Relaxed structures: I-42m Cu2HgGeS4(001) on Pm-3m SrTiO3(100)

1 cell of Cu2HgGeS4(001) on 2 of SrTiO3(100), with [100] along [011]; the film is strained by +0.5% and +0.5% in the plane and −0.6% along its normal. The learned potential PET-MAD placed the film on the substrate, for up to three pairs of terminations. DFT then relaxed up to 6 Å on each side of the interface, with the rest of the substrate held and the rest of the film rigid, and the same atoms of each slab alone.

The strained slab of I-42m Cu2HgGeS4(001) alone (10 Cu, 5 Ge, 5 Hg and 20 S atoms), relaxed in r2SCAN+rVV10:
40
Lattice="3.902 3.902 0 -3.902 3.902 0 0 0 38.4" pbc="T T F"
Cu 2.013 3.912 7.268
S -1.647 5.71 7.386
S 1.766 6.015 7.386
Hg 0.06 1.955 8.746
Ge 0.06 5.86 8.85
S 0.062 4.087 10.239
S 0.057 7.63 10.241
Cu -1.891 3.909 11.418
Cu 2.01 3.906 11.42
S -1.696 1.958 12.6
S 1.815 1.956 12.605
Ge 0.058 1.954 14.012
Hg 0.062 5.854 14.011
S 0.055 0.198 15.419
S 0.059 3.71 15.421
Cu -1.895 3.906 16.605
Cu 2.008 3.909 16.607
S -1.696 5.86 17.788
S 1.815 5.858 17.793
Hg 0.062 1.952 19.199
Ge 0.058 5.856 19.201
S 0.055 4.1 20.608
S 0.059 7.612 20.61
Cu -1.894 3.909 21.796
Cu 2.007 3.906 21.794
S -1.696 1.958 22.977
S 1.815 1.956 22.982
Ge 0.058 1.954 24.389
Hg 0.062 5.854 24.388
S 0.055 0.198 25.796
S 0.059 3.71 25.798
Cu -1.895 3.902 26.984
Cu 2.006 3.909 26.981
S -1.717 5.861 28.146
S 1.835 5.854 28.155
Ge 0.056 5.852 29.537
Hg 0.066 1.946 29.671
S -0.1 4.146 30.995
S 0.207 7.556 30.998
Cu 2.004 3.898 31.119

The interface (10 Cu, 5 Ge, 5 Hg, 30 O, 20 S, 10 Sr and 10 Ti atoms), relaxed in r2SCAN+rVV10:
90
Lattice="3.902 3.902 0 -3.902 3.902 0 0 0 57.6" pbc="T T F"
O 0.046 1.98 6.826
O -1.913 3.937 6.82
O 1.989 3.937 6.82
O 0.046 5.881 6.826
Ti 1.89 1.905 6.914
Ti 1.89 5.806 6.914
Sr -0.035 3.886 8.654
Sr 3.867 3.886 8.654
O -1.932 1.957 8.754
O -1.932 5.859 8.754
Ti 1.908 1.948 10.722
O 0.022 1.952 10.705
O -1.923 3.902 10.705
O 1.979 3.902 10.705
Ti 1.908 5.85 10.722
O 0.022 5.854 10.705
Sr 0 0 12.644
O -1.951 1.951 12.644
O 1.951 1.951 12.644
Sr 0 3.902 12.644
Ti -1.951 1.951 14.595
O 0 1.951 14.595
Ti 1.951 1.951 14.595
O -1.951 3.902 14.595
O 1.951 3.902 14.595
O 0 5.853 14.595
Sr 0 0 16.546
O -1.951 1.951 16.546
O 1.951 1.951 16.546
Sr 0 3.902 16.546
Ti -1.951 1.951 18.497
O 0 1.951 18.497
Ti 1.951 1.951 18.497
O -1.951 3.902 18.497
O 1.951 3.902 18.497
O 0 5.853 18.497
Sr -3.893 3.897 20.41
Sr 0.004 3.9 20.408
O -1.959 5.839 20.426
O -1.952 1.972 20.453
Ti -1.923 1.934 22.389
O -0.015 1.907 22.405
O -1.9 3.893 22.434
O 1.91 3.914 22.355
O 0.01 5.892 22.402
Ti -1.93 5.848 22.463
Sr -3.851 3.865 24.2
Sr 0.048 3.912 24.185
O 1.919 2.021 24.299
O 1.904 5.803 24.405
Cu -1.557 1.877 26.285
S 2.948 3.84 27.145
S -1.411 3.952 27.112
Hg 0.728 4.042 28.479
Ge -3.128 4.003 28.559
S 0.801 1.879 29.923
S 0.804 6.137 29.957
Cu -1.14 2.042 31.122
Cu -1.157 5.947 31.118
S -0.957 3.996 32.302
S 2.554 3.994 32.307
Hg -3.101 3.99 33.713
Ge 0.797 3.993 33.714
S 0.794 2.236 35.121
S 0.798 5.748 35.123
Cu -1.155 2.045 36.309
Cu -1.156 5.945 36.307
S -1.349 3.994 37.495
S 2.945 3.996 37.49
Ge -3.105 3.993 38.902
Hg 0.801 3.99 38.901
S 0.798 1.846 40.312
S 0.794 6.138 40.309
Cu -1.156 2.043 41.496
Cu -1.155 5.947 41.497
S -0.957 3.996 42.679
S 2.554 3.994 42.683
Hg -3.101 3.99 44.089
Ge 0.797 3.993 44.091
S 0.794 2.236 45.498
S 0.798 5.748 45.5
Cu -1.157 2.046 46.682
Cu -1.157 5.941 46.685
S 2.924 3.997 47.848
S -1.328 3.991 47.857
Ge -3.107 3.988 49.239
Hg 0.804 3.985 49.373
S 0.946 1.791 50.7
S 0.639 6.184 50.696
Cu -1.159 2.034 50.821
